Relaxed structures: SrCaCuN

In SrCaCuN, a fraction x of the Sr atoms was replaced by Ba. Every composition used one cell of 8 atoms with 2 of these sites, and the atoms and the lattice relaxed.

SrCaCuN (Cmcm), relaxed in vdW-DF3-opt1 (Quantum ESPRESSO):
{"group": "Cmcm", "cell": {"a": 3.703, "b": 18.829, "c": 4.708}, "sites": [["Ca", "4c", 0, 0.2799, 0.75], ["Cu", "4c", 0, 0.4724, 0.75], ["N", "4c", 0, 0.3048, 0.25], ["Sr", "4c", 0, 0.1018, 0.75]]}

SrCaCuN (Cmcm), relaxed in r2SCAN+D3(BJ)-ATM (our DFT code):
{"group": "Cmcm", "cell": {"a": 3.727, "b": 19.163, "c": 4.704}, "sites": [["Ca", "4c", 0, 0.2785, 0.75], ["Cu", "4c", 0, 0.4751, 0.75], ["N", "4c", 0, 0.3048, 0.25], ["Sr", "4c", 0, 0.1028, 0.75]]}

SrCaCuN (Cmcm), relaxed in HSE06 (our DFT code):
{"group": "Cmcm", "cell": {"a": 3.716, "b": 19.421, "c": 4.8}, "sites": [["Ca", "4c", 0, 0.2783, 0.75], ["Cu", "4c", 0, 0.4724, 0.75], ["N", "4c", 0, 0.304, 0.25], ["Sr", "4c", 0, 0.1055, 0.75]]}

SrCaCuN (Cmcm), relaxed in CAM-B3LYP (our DFT code):
{"group": "Cmcm", "cell": {"a": 3.739, "b": 19.619, "c": 4.765}, "sites": [["Ca", "4c", 0, 0.2764, 0.75], ["Cu", "4c", 0, 0.4741, 0.75], ["N", "4c", 0, 0.3044, 0.25], ["Sr", "4c", 0, 0.1055, 0.75]]}

BaSrCa2Cu2N2 (Amm2), relaxed in PBEsol (our DFT code):
{"group": "Amm2", "cell": {"a": 4.695, "b": 3.753, "c": 19.618}, "sites": [["Ba", "2a", 0, 0, 0.8974], ["Ca", "2a", 0, 0, 0.7192], ["Ca", "2b", 0.5, 0, 0.274], ["Cu", "2a", 0, 0, 0.5289], ["Cu", "2b", 0.5, 0, 0.4815], ["N", "2a", 0, 0, 0.3], ["N", "2b", 0.5, 0, 0.6947], ["Sr", "2b", 0.5, 0, 0.1044]]}

BaSrCa2Cu2N2 (Amm2), relaxed in vdW-DF3-opt1 (Quantum ESPRESSO):
{"group": "Amm2", "cell": {"a": 4.704, "b": 3.763, "c": 19.5}, "sites": [["Ba", "2a", 0, 0, 0.8982], ["Ca", "2a", 0, 0, 0.7184], ["Ca", "2b", 0.5, 0, 0.274], ["Cu", "2a", 0, 0, 0.5317], ["Cu", "2b", 0.5, 0, 0.4804], ["N", "2a", 0, 0, 0.2992], ["N", "2b", 0.5, 0, 0.6943], ["Sr", "2b", 0.5, 0, 0.1038]]}

BaSrCa2Cu2N2 (Amm2), relaxed in r2SCAN+D3(BJ)-ATM (our DFT code):
{"group": "Amm2", "cell": {"a": 4.701, "b": 3.785, "c": 19.844}, "sites": [["Ba", "2a", 0, 0, 0.8969], ["Ca", "2a", 0, 0, 0.7199], ["Ca", "2b", 0.5, 0, 0.2726], ["Cu", "2a", 0, 0, 0.5288], ["Cu", "2b", 0.5, 0, 0.4829], ["N", "2a", 0, 0, 0.2997], ["N", "2b", 0.5, 0, 0.6944], ["Sr", "2b", 0.5, 0, 0.1047]]}

BaSrCa2Cu2N2 (Amm2), relaxed in HSE06 (our DFT code):
{"group": "Amm2", "cell": {"a": 4.801, "b": 3.768, "c": 20.047}, "sites": [["Ba", "2a", 0, 0, 0.8944], ["Ca", "2a", 0, 0, 0.7203], ["Ca", "2b", 0.5, 0, 0.273], ["Cu", "2a", 0, 0, 0.5317], ["Cu", "2b", 0.5, 0, 0.479], ["N", "2a", 0, 0, 0.2992], ["N", "2b", 0.5, 0, 0.6953], ["Sr", "2b", 0.5, 0, 0.1071]]}

BaSrCa2Cu2N2 (Amm2), relaxed in CAM-B3LYP (our DFT code):
{"group": "Amm2", "cell": {"a": 4.771, "b": 3.795, "c": 20.32}, "sites": [["Ba", "2b", 0.5, 0, 0.1056], ["Ca", "2a", 0, 0, 0.7293], ["Ca", "2b", 0.5, 0, 0.2778], ["Cu", "2a", 0, 0, 0.5193], ["Cu", "2b", 0.5, 0, 0.469], ["N", "2a", 0, 0, 0.3054], ["N", "2b", 0.5, 0, 0.7008], ["Sr", "2a", 0, 0, 0.8928]]}

BaCaCuN (Cmcm), relaxed in PBEsol (our DFT code):
{"group": "Cmcm", "cell": {"a": 3.794, "b": 19.99, "c": 4.728}, "sites": [["Ba", "4c", 0, 0.1034, 0.75], ["Ca", "4c", 0, 0.2761, 0.75], ["Cu", "4c", 0, 0.4764, 0.75], ["N", "4c", 0, 0.3005, 0.25]]}

BaCaCuN (Cmcm), relaxed in r2SCAN+D3(BJ)-ATM (our DFT code):
{"group": "Cmcm", "cell": {"a": 3.835, "b": 20.299, "c": 4.731}, "sites": [["Ba", "4c", 0, 0.1041, 0.75], ["Ca", "4c", 0, 0.2748, 0.75], ["Cu", "4c", 0, 0.4774, 0.75], ["N", "4c", 0, 0.3005, 0.25]]}

BaCaCuN (Cmcm), relaxed in HSE06 (our DFT code):
{"group": "Cmcm", "cell": {"a": 3.841, "b": 20.649, "c": 4.796}, "sites": [["Ba", "4c", 0, 0.1069, 0.75], ["Ca", "4c", 0, 0.2743, 0.75], ["Cu", "4c", 0, 0.4751, 0.75], ["N", "4c", 0, 0.3001, 0.25]]}

BaCaCuN (Cmcm), relaxed in CAM-B3LYP (our DFT code):
{"group": "Cmcm", "cell": {"a": 3.878, "b": 20.994, "c": 4.762}, "sites": [["Ba", "4c", 0, 0.1069, 0.75], ["Ca", "4c", 0, 0.2719, 0.75], ["Cu", "4c", 0, 0.4761, 0.75], ["N", "4c", 0, 0.3004, 0.25]]}
